Relaxed structures: P-4m2 InGaAs2(100) [zincblende (110)] on C2/m Ga2O3(100)

3 cells of InGaAs2(100) on 4 of Ga2O3(100), with [001] along [001]; the film is strained by −1.8% and −2.1% in the plane and +1.4% along its normal. The learned potential PET-MAD placed the film on the substrate, for up to three pairs of terminations. DFT then relaxed up to 6 Å on each side of the interface, with the rest of the substrate held and the rest of the film rigid, and the same atoms of each slab alone.

The interface (36 As, 82 Ga, 18 In and 96 O atoms), relaxed in r2SCAN+rVV10:
232
Lattice="0 5.807 0 -12.1587 0 0 0 0 61.44" pbc="T T F"
O -10.641 1.219 6.845
O -7.601 1.219 6.845
O -4.562 1.219 6.845
O -1.522 1.219 6.845
O -10.639 4.522 6.863
O -7.599 4.522 6.863
O -4.56 4.522 6.863
O -1.52 4.522 6.863
Ga -9.121 5.777 7.122
Ga -6.081 5.777 7.122
Ga -3.042 5.777 7.122
Ga -0.002 5.777 7.122
Ga -10.639 2.866 7.723
Ga -7.6 2.866 7.723
Ga -4.56 2.866 7.723
Ga -1.52 2.866 7.723
O -9.12 2.854 8.784
O -6.08 2.854 8.784
O -3.04 2.854 8.784
O 0 2.854 8.784
O -9.119 5.8 9.013
O -6.079 5.8 9.013
O -3.04 5.8 9.013
O 0 5.8 9.013
Ga -10.639 5.769 10.027
Ga -7.599 5.769 10.027
Ga -4.559 5.769 10.027
Ga -1.52 5.769 10.027
Ga -9.121 2.958 10.733
Ga -6.081 2.958 10.733
Ga -3.042 2.958 10.733
Ga -0.002 2.958 10.733
O -10.64 1.573 10.938
O -7.6 1.573 10.938
O -4.561 1.573 10.938
O -1.521 1.573 10.938
O -10.641 4.153 10.868
O -7.601 4.153 10.868
O -4.561 4.153 10.868
O -1.522 4.153 10.868
O -9.119 0.141 12.845
O -6.079 0.141 12.845
O -3.04 0.141 12.845
O 0 0.141 12.845
O -9.119 2.749 12.757
O -6.079 2.749 12.757
O -3.04 2.749 12.757
O 0 2.749 12.757
Ga -10.639 1.353 12.925
Ga -7.599 1.353 12.925
Ga -4.559 1.353 12.925
Ga -1.52 1.353 12.925
Ga -9.119 4.341 13.732
Ga -6.079 4.341 13.732
Ga -3.04 4.341 13.732
Ga 0 4.341 13.732
O -10.639 4.299 14.771
O -7.599 4.299 14.771
O -4.559 4.299 14.771
O -1.52 4.299 14.771
O -10.639 1.485 14.855
O -7.599 1.485 14.855
O -4.559 1.485 14.855
O -1.52 1.485 14.855
Ga -9.119 1.442 15.894
Ga -6.079 1.442 15.894
Ga -3.04 1.442 15.894
Ga 0 1.442 15.894
Ga -10.639 4.431 16.701
Ga -7.599 4.431 16.701
Ga -4.559 4.431 16.701
Ga -1.52 4.431 16.701
O -9.119 5.643 16.781
O -6.079 5.643 16.781
O -3.04 5.643 16.781
O 0 5.643 16.781
O -9.119 3.035 16.869
O -6.079 3.035 16.869
O -3.04 3.035 16.869
O 0 3.035 16.869
O -10.639 4.206 18.698
O -7.599 4.206 18.698
O -4.559 4.206 18.698
O -1.52 4.206 18.698
O -10.639 1.599 18.786
O -7.599 1.599 18.786
O -4.559 1.599 18.786
O -1.52 1.599 18.786
Ga -9.119 2.811 18.866
Ga -6.079 2.811 18.866
Ga -3.04 2.811 18.866
Ga 0 2.811 18.866
Ga -10.639 5.799 19.674
Ga -7.599 5.799 19.674
Ga -4.559 5.799 19.674
Ga -1.52 5.799 19.674
O -9.119 5.756 20.712
O -6.079 5.756 20.712
O -3.04 5.756 20.712
O 0 5.756 20.712
O -9.119 2.943 20.796
O -6.079 2.943 20.796
O -3.04 2.943 20.796
O 0 2.943 20.796
Ga -10.639 2.9 21.835
Ga -7.599 2.9 21.835
Ga -4.559 2.9 21.835
Ga -1.52 2.9 21.835
Ga -9.119 0.081 22.643
Ga -6.079 0.081 22.643
Ga -3.04 0.081 22.643
Ga 0 0.081 22.643
O -10.639 1.293 22.723
O -7.599 1.293 22.723
O -4.559 1.293 22.723
O -1.52 1.293 22.723
O -10.639 4.492 22.811
O -7.599 4.492 22.811
O -4.559 4.492 22.811
O -1.52 4.492 22.811
O -6.106 5.651 24.613
O -3.013 5.651 24.612
O -12.13 3.056 24.744
O -9.147 3.056 24.744
O -6.105 3.061 24.659
O -3.014 3.061 24.659
O -12.13 5.68 24.666
O -9.147 5.679 24.666
Ga -4.56 4.242 24.767
Ga -10.639 4.281 24.843
Ga -7.618 4.261 24.801
Ga -1.501 4.261 24.8
Ga -6.118 1.454 25.524
Ga -3.001 1.454 25.523
Ga -12.12 1.462 25.66
Ga -9.157 1.461 25.661
O -4.559 1.423 26.468
O -7.6 1.45 26.617
O -1.518 1.452 26.615
O -7.615 4.363 26.723
O -4.56 4.352 26.656
O -1.504 4.364 26.722
O -10.638 1.479 26.777
O -10.64 4.365 26.828
Ga -6.064 4.322 27.71
Ga -3.056 4.323 27.709
Ga -9.087 4.368 27.828
Ga -0.033 4.372 27.828
Ga -4.559 1.392 28.343
Ga -7.515 1.41 28.538
Ga -1.603 1.414 28.536
O -6.023 0.133 28.587
O -3.094 0.134 28.586
O -6.006 2.704 28.597
O -3.113 2.705 28.596
O -9.043 0.187 28.732
O -0.075 0.191 28.731
Ga -10.636 1.334 28.759
O -8.964 2.842 28.907
O -0.161 2.848 28.91
As -6.622 1.536 31.252
As -2.506 1.536 31.251
As -10.643 1.585 31.302
In -8.624 3.117 31.304
In -0.503 3.118 31.3
In -4.563 3.012 31.594
As -8.622 4.825 33.283
As -0.506 4.824 33.281
As -4.564 4.912 33.336
Ga -10.643 0.35 33.395
Ga -6.644 0.428 33.398
Ga -2.483 0.429 33.398
In -8.623 3.295 35.41
In -4.564 3.311 35.416
In -0.505 3.295 35.409
As -10.643 1.681 35.454
As -6.591 1.701 35.481
As -2.536 1.701 35.481
Ga -10.643 0.37 37.533
Ga -6.591 0.37 37.533
Ga -2.538 0.37 37.533
As -8.617 4.819 37.533
As -4.564 4.819 37.533
As -0.511 4.819 37.533
As -10.643 1.677 39.627
As -6.59 1.677 39.627
As -2.537 1.677 39.627
In -8.616 3.28 39.627
In -4.564 3.28 39.627
In -0.511 3.28 39.627
Ga -10.643 0.37 41.721
Ga -6.591 0.37 41.721
Ga -2.538 0.37 41.721
As -8.617 4.819 41.721
As -4.564 4.819 41.721
As -0.511 4.819 41.721
As -10.643 1.677 43.815
As -6.59 1.677 43.815
As -2.537 1.677 43.815
In -8.616 3.28 43.815
In -4.564 3.28 43.815
In -0.511 3.28 43.815
Ga -10.643 0.37 45.909
Ga -6.591 0.37 45.909
Ga -2.538 0.37 45.909
As -8.617 4.819 45.909
As -4.564 4.819 45.909
As -0.511 4.819 45.909
As -10.643 1.677 48.003
As -6.59 1.677 48.003
As -2.537 1.677 48.003
In -8.616 3.28 48.003
In -4.564 3.28 48.003
In -0.511 3.28 48.003
Ga -10.643 0.346 50.06
Ga -6.59 0.346 50.06
Ga -2.537 0.346 50.06
As -8.616 4.778 50.136
As -4.563 4.778 50.136
As -0.51 4.778 50.136
As -10.645 1.691 52.123
As -6.592 1.691 52.123
As -2.539 1.691 52.123
In -8.616 3.311 52.342
In -4.564 3.311 52.342
In -0.511 3.311 52.342
Ga -10.647 5.778 53.827
Ga -6.594 5.778 53.827
Ga -2.541 5.778 53.827
As -8.621 4.678 54.619
As -4.568 4.678 54.619
As -0.515 4.678 54.619

The strained slab of P-4m2 InGaAs2(100) [zincblende (110)] alone (36 As, 18 Ga and 18 In atoms), relaxed in r2SCAN+rVV10:
72
Lattice="0 5.807 0 -12.1587 0 0 0 0 38.4" pbc="T T F"
As -10.651 1.421 7.412
As -6.597 1.421 7.412
As -2.545 1.421 7.412
In -8.624 2.849 8.056
In -4.571 2.849 8.056
In -0.518 2.849 8.056
Ga -10.645 0.381 9.654
Ga -6.592 0.381 9.654
Ga -2.539 0.381 9.654
As -8.619 4.813 9.716
As -4.566 4.813 9.715
As -0.513 4.813 9.716
As -10.644 1.651 11.8
As -6.591 1.651 11.8
As -2.538 1.651 11.8
In -8.617 3.265 11.826
In -4.564 3.265 11.826
In -0.511 3.265 11.826
Ga -10.645 0.364 13.902
Ga -6.592 0.364 13.902
Ga -2.539 0.364 13.902
As -8.618 4.812 13.902
As -4.565 4.812 13.902
As -0.512 4.812 13.902
As -10.644 1.67 15.996
As -6.591 1.67 15.996
As -2.538 1.67 15.996
In -8.618 3.273 15.996
In -4.565 3.273 15.996
In -0.512 3.273 15.996
Ga -10.645 0.364 18.09
Ga -6.592 0.364 18.09
Ga -2.539 0.364 18.09
As -8.618 4.812 18.09
As -4.565 4.812 18.09
As -0.512 4.812 18.09
As -10.644 1.67 20.183
As -6.591 1.67 20.183
As -2.538 1.67 20.183
In -8.618 3.273 20.184
In -4.565 3.273 20.184
In -0.512 3.273 20.184
Ga -10.645 0.364 22.278
Ga -6.592 0.364 22.278
Ga -2.539 0.364 22.278
As -8.618 4.812 22.277
As -4.565 4.812 22.277
As -0.512 4.812 22.277
As -10.644 1.67 24.372
As -6.591 1.67 24.372
As -2.538 1.67 24.372
In -8.618 3.273 24.372
In -4.565 3.273 24.372
In -0.512 3.273 24.372
Ga -10.644 0.34 26.429
Ga -6.591 0.34 26.429
Ga -2.538 0.34 26.429
As -8.617 4.771 26.505
As -4.564 4.771 26.505
As -0.511 4.771 26.505
As -10.646 1.685 28.492
As -6.593 1.685 28.492
As -2.54 1.685 28.492
In -8.618 3.305 28.711
In -4.565 3.305 28.711
In -0.512 3.305 28.711
Ga -10.648 5.771 30.196
Ga -6.595 5.771 30.196
Ga -2.542 5.771 30.196
As -8.622 4.671 30.988
As -4.569 4.671 30.988
As -0.516 4.671 30.988

The interface (36 As, 82 Ga, 18 In and 96 O atoms), relaxed in r2SCAN+rVV10:
232
Lattice="0 5.807 0 -12.1587 0 0 0 0 61.44" pbc="T T F"
O -10.641 1.219 6.619
O -7.601 1.219 6.619
O -4.562 1.219 6.619
O -1.522 1.219 6.619
O -10.639 4.522 6.638
O -7.599 4.522 6.638
O -4.56 4.522 6.638
O -1.52 4.522 6.638
Ga -9.121 5.777 6.896
Ga -6.081 5.777 6.896
Ga -3.042 5.777 6.896
Ga -0.002 5.777 6.896
Ga -10.639 2.866 7.497
Ga -7.6 2.866 7.497
Ga -4.56 2.866 7.497
Ga -1.52 2.866 7.497
O -9.12 2.854 8.559
O -6.08 2.854 8.559
O -3.04 2.854 8.559
O 0 2.854 8.559
O -9.119 5.8 8.787
O -6.079 5.8 8.787
O -3.04 5.8 8.787
O 0 5.8 8.787
Ga -10.639 5.769 9.801
Ga -7.599 5.769 9.801
Ga -4.559 5.769 9.801
Ga -1.52 5.769 9.801
Ga -9.121 2.958 10.507
Ga -6.081 2.958 10.507
Ga -3.042 2.958 10.507
Ga -0.002 2.958 10.507
O -10.641 4.153 10.642
O -7.601 4.153 10.642
O -4.561 4.153 10.642
O -1.522 4.153 10.642
O -10.64 1.573 10.712
O -7.6 1.573 10.712
O -4.561 1.573 10.712
O -1.521 1.573 10.712
O -9.119 2.749 12.531
O -6.079 2.749 12.531
O -3.04 2.749 12.531
O 0 2.749 12.531
O -9.119 0.141 12.619
O -6.079 0.141 12.619
O -3.04 0.141 12.619
O 0 0.141 12.619
Ga -10.639 1.353 12.699
Ga -7.599 1.353 12.699
Ga -4.559 1.353 12.699
Ga -1.52 1.353 12.699
Ga -9.119 4.341 13.507
Ga -6.079 4.341 13.507
Ga -3.04 4.341 13.507
Ga 0 4.341 13.507
O -10.639 4.299 14.545
O -7.599 4.299 14.545
O -4.559 4.299 14.545
O -1.52 4.299 14.545
O -10.639 1.485 14.629
O -7.599 1.485 14.629
O -4.559 1.485 14.629
O -1.52 1.485 14.629
Ga -9.119 1.442 15.668
Ga -6.079 1.442 15.668
Ga -3.04 1.442 15.668
Ga 0 1.442 15.668
Ga -10.639 4.431 16.476
Ga -7.599 4.431 16.476
Ga -4.559 4.431 16.476
Ga -1.52 4.431 16.476
O -9.119 3.035 16.644
O -6.079 3.035 16.644
O -3.04 3.035 16.644
O 0 3.035 16.644
O -9.119 5.643 16.556
O -6.079 5.643 16.556
O -3.04 5.643 16.556
O 0 5.643 16.556
O -10.639 4.206 18.472
O -7.599 4.206 18.472
O -4.559 4.206 18.472
O -1.52 4.206 18.472
O -10.639 1.599 18.56
O -7.599 1.599 18.56
O -4.559 1.599 18.56
O -1.52 1.599 18.56
Ga -9.119 2.811 18.64
Ga -6.079 2.811 18.64
Ga -3.04 2.811 18.64
Ga 0 2.811 18.64
Ga -10.639 5.799 19.448
Ga -7.599 5.799 19.448
Ga -4.559 5.799 19.448
Ga -1.52 5.799 19.448
O -9.119 5.756 20.487
O -6.079 5.756 20.487
O -3.04 5.756 20.487
O 0 5.756 20.487
O -9.119 2.943 20.571
O -6.079 2.943 20.571
O -3.04 2.943 20.571
O 0 2.943 20.571
Ga -10.639 2.9 21.609
Ga -7.599 2.9 21.609
Ga -4.559 2.9 21.609
Ga -1.52 2.9 21.609
Ga -9.119 0.081 22.417
Ga -6.079 0.081 22.417
Ga -3.04 0.081 22.417
Ga 0 0.081 22.417
O -10.639 1.293 22.497
O -7.599 1.293 22.497
O -4.559 1.293 22.497
O -1.52 1.293 22.497
O -10.639 4.492 22.585
O -7.599 4.492 22.585
O -4.559 4.492 22.585
O -1.52 4.492 22.585
O -9.114 5.66 24.396
O -6.067 5.668 24.413
O -3.045 5.671 24.42
O -0.012 5.663 24.402
O -9.114 3.083 24.463
O -6.067 3.076 24.49
O -3.045 3.073 24.501
O -0.012 3.08 24.473
Ga -10.642 4.273 24.577
Ga -7.59 4.276 24.585
Ga -4.556 4.282 24.604
Ga -1.528 4.279 24.595
Ga -9.11 1.466 25.298
Ga -6.058 1.466 25.35
Ga -0.02 1.466 25.318
Ga -3.049 1.465 25.371
O -10.639 1.433 26.302
O -7.599 1.435 26.332
O -4.56 1.436 26.408
O -1.518 1.434 26.374
O -10.642 4.388 26.506
O -7.59 4.387 26.522
O -1.527 4.385 26.544
O -4.556 4.383 26.562
Ga -9.121 4.371 27.55
Ga -12.152 4.371 27.569
Ga -6.086 4.373 27.598
Ga -3.035 4.372 27.617
Ga -10.633 1.447 28.18
Ga -7.612 1.45 28.221
Ga -1.504 1.45 28.281
Ga -4.564 1.453 28.332
O -9.129 0.193 28.445
O -12.124 2.725 28.437
O -9.133 2.723 28.409
O -12.13 0.189 28.479
O -6.107 0.195 28.508
O -3.026 0.194 28.531
O -6.118 2.733 28.483
O -3.02 2.734 28.513
As -8.829 1.866 31.282
As -4.777 1.909 31.258
As -0.766 1.885 31.269
Ga -10.872 2.995 31.991
Ga -6.816 3.006 32.006
Ga -2.764 3.021 32.018
In -8.838 0.501 33.539
In -4.786 0.504 33.504
In -0.744 0.503 33.523
As -10.872 4.695 33.724
As -6.808 4.699 33.738
As -2.767 4.703 33.751
As -8.842 1.977 35.725
As -4.789 1.968 35.709
As -0.734 1.973 35.717
Ga -10.87 3.348 35.794
Ga -6.811 3.344 35.798
Ga -2.764 3.34 35.803
In -8.841 0.469 37.853
In -4.788 0.469 37.853
In -0.736 0.469 37.853
As -10.867 4.673 37.853
As -6.815 4.673 37.853
As -2.762 4.673 37.853
As -8.842 2.007 39.947
As -4.789 2.007 39.947
As -0.736 2.007 39.947
Ga -10.868 3.366 39.947
Ga -6.815 3.366 39.947
Ga -2.763 3.366 39.947
In -8.841 0.469 42.041
In -4.788 0.469 42.041
In -0.736 0.469 42.041
As -10.867 4.673 42.041
As -6.815 4.673 42.041
As -2.762 4.673 42.041
As -8.842 2.007 44.135
As -4.789 2.007 44.135
As -0.736 2.007 44.135
Ga -10.868 3.366 44.135
Ga -6.815 3.366 44.135
Ga -2.763 3.366 44.135
In -8.841 0.469 46.229
In -4.788 0.469 46.229
In -0.736 0.469 46.229
As -10.867 4.673 46.229
As -6.815 4.673 46.229
As -2.762 4.673 46.229
As -8.842 2.007 48.323
As -4.789 2.007 48.323
As -0.736 2.007 48.323
Ga -10.868 3.366 48.323
Ga -6.815 3.366 48.323
Ga -2.763 3.366 48.323
In -8.841 0.461 50.398
In -4.788 0.461 50.398
In -0.735 0.461 50.398
As -10.868 4.654 50.425
As -6.815 4.654 50.425
As -2.762 4.654 50.425
As -8.843 2.009 52.509
As -4.79 2.009 52.509
As -0.737 2.009 52.509
Ga -10.868 3.384 52.571
Ga -6.815 3.384 52.571
Ga -2.763 3.384 52.571
In -8.848 0.045 54.168
In -4.795 0.045 54.168
In -0.742 0.045 54.168
As -10.874 4.424 54.813
As -6.821 4.424 54.813
As -2.768 4.424 54.813

The strained slab of P-4m2 InGaAs2(100) [zincblende (110)] alone (36 As, 18 Ga and 18 In atoms), relaxed in r2SCAN+rVV10:
72
Lattice="0 5.807 0 -12.1587 0 0 0 0 38.4" pbc="T T F"
As -8.838 1.878 7.413
As -4.785 1.878 7.413
As -0.733 1.878 7.413
Ga -10.865 2.97 8.219
Ga -6.812 2.97 8.219
Ga -2.759 2.97 8.219
In -8.837 0.508 9.687
In -4.784 0.508 9.687
In -0.732 0.508 9.687
As -10.864 4.702 9.913
As -6.811 4.702 9.913
As -2.758 4.702 9.913
As -8.837 1.978 11.886
As -4.784 1.978 11.886
As -0.731 1.978 11.886
Ga -10.864 3.352 11.976
Ga -6.811 3.352 11.976
Ga -2.758 3.352 11.976
In -8.837 0.477 14.028
In -4.784 0.477 14.028
In -0.731 0.477 14.028
As -10.863 4.681 14.028
As -6.81 4.681 14.028
As -2.757 4.681 14.028
As -8.838 2.016 16.122
As -4.785 2.016 16.122
As -0.732 2.016 16.122
Ga -10.864 3.375 16.122
Ga -6.811 3.375 16.122
Ga -2.758 3.375 16.122
In -8.837 0.477 18.216
In -4.784 0.477 18.216
In -0.731 0.477 18.216
As -10.863 4.681 18.216
As -6.81 4.681 18.216
As -2.757 4.681 18.216
As -8.838 2.016 20.31
As -4.785 2.016 20.31
As -0.732 2.016 20.31
Ga -10.864 3.375 20.31
Ga -6.811 3.375 20.31
Ga -2.758 3.375 20.31
In -8.837 0.477 22.404
In -4.784 0.477 22.404
In -0.731 0.477 22.404
As -10.863 4.681 22.404
As -6.81 4.681 22.404
As -2.757 4.681 22.404
As -8.838 2.016 24.498
As -4.785 2.016 24.498
As -0.732 2.016 24.498
Ga -10.864 3.375 24.498
Ga -6.811 3.375 24.498
Ga -2.758 3.375 24.498
In -8.837 0.47 26.573
In -4.784 0.47 26.573
In -0.731 0.47 26.573
As -10.863 4.662 26.6
As -6.811 4.662 26.6
As -2.758 4.662 26.6
As -8.838 2.018 28.684
As -4.785 2.018 28.684
As -0.733 2.018 28.684
Ga -10.864 3.392 28.746
Ga -6.811 3.392 28.746
Ga -2.759 3.392 28.746
In -8.843 0.053 30.343
In -4.79 0.053 30.343
In -0.738 0.053 30.343
As -10.87 4.433 30.988
As -6.817 4.433 30.988
As -2.764 4.433 30.988
